Relaxed crystal structures

Ba2PdP3 (P21/c), relaxed in r2SCAN+rVV10:
{"group": "P2_1/c", "cell": {"a": 6.451, "b": 7.202, "c": 12.822, "beta": 91.89}, "sites": [["Ba", "4e", 0.1214, 0.2446, 0.1629], ["Ba", "4e", 0.3321, 0.7491, 0.5609], ["Pd", "4e", 0.3843, 0.6, 0.3065], ["P", "4e", 0.1845, 0.108, 0.9047], ["P", "4e", 0.1853, 0.0918, 0.4046], ["P", "4e", 0.4031, 0.5733, 0.808]]}

BaIr2P2 (I4/mmm), relaxed in r2SCAN+rVV10:
{"group": "I4/mmm", "cell": {"a": 3.947, "c": 12.657}, "sites": [["Ba", "2a", 0, 0, 0], ["Ir", "4d", 0, 0.5, 0.25], ["P", "4e", 0, 0, 0.3514]]}

BaPd2P2 (I4/mmm), relaxed in r2SCAN+rVV10:
{"group": "I4/mmm", "cell": {"a": 4.375, "c": 9.785}, "sites": [["Ba", "2a", 0, 0, 0], ["Pd", "4d", 0, 0.5, 0.25], ["P", "4e", 0, 0, 0.3835]]}

BaCu2P2 (I4/mmm), relaxed in r2SCAN+rVV10:
{"group": "I4/mmm", "cell": {"a": 3.973, "c": 12.017}, "sites": [["Ba", "2a", 0, 0, 0], ["Cu", "4d", 0, 0.5, 0.25], ["P", "4e", 0, 0, 0.3519]]}

BaPd2P2 (I4/mmm), relaxed in r2SCAN+rVV10:
{"group": "I4/mmm", "cell": {"a": 4.2, "c": 11.737}, "sites": [["Ba", "2a", 0, 0, 0], ["Pd", "4d", 0, 0.5, 0.25], ["P", "4e", 0, 0, 0.3504]]}

BaIn2P (P4/nmm), relaxed in r2SCAN:
{"group": "P4/nmm", "origin": 2, "cell": {"a": 4.694, "c": 11.593}, "sites": [["In", "2a", 0.75, 0.25, 0], ["In", "2c", 0.25, 0.25, 0.1598], ["P", "2c", 0.25, 0.25, 0.3693], ["Ba", "2c", 0.25, 0.25, 0.6428]]}

BaPtP (P213), relaxed in r2SCAN+rVV10:
{"group": "P2_13", "cell": {"a": 6.54}, "sites": [["Ba", "4a", 0.1121, 0.1121, 0.1121], ["Pt", "4a", 0.4005, 0.4005, 0.4005], ["P", "4a", 0.8338, 0.8338, 0.8338]]}

BaPt2P2 (P4/mmm), relaxed in r2SCAN+rVV10:
{"group": "P4/mmm", "cell": {"a": 4.124, "c": 5.952}, "sites": [["Ba", "1a", 0, 0, 0], ["Pt", "2e", 0, 0.5, 0.5], ["P", "2h", 0.5, 0.5, 0.2784]]}

BaCo2P2 (I4/mmm), relaxed in r2SCAN+rVV10:
{"group": "I4/mmm", "cell": {"a": 3.791, "c": 12.263}, "sites": [["Ba", "2a", 0, 0, 0], ["Co", "4d", 0, 0.5, 0.25], ["P", "4e", 0, 0, 0.3396]]}

BaTh2P3 (P-3m1), relaxed in r2SCAN+rVV10:
{"group": "P-3m1", "cell": {"a": 4.239, "c": 10.779}, "sites": [["Ba", "1a", 0, 0, 0], ["Th", "2d", "1/3", "2/3", 0.6581], ["P", "2d", "1/3", "2/3", 0.1982], ["P", "1b", 0, 0, 0.5]]}
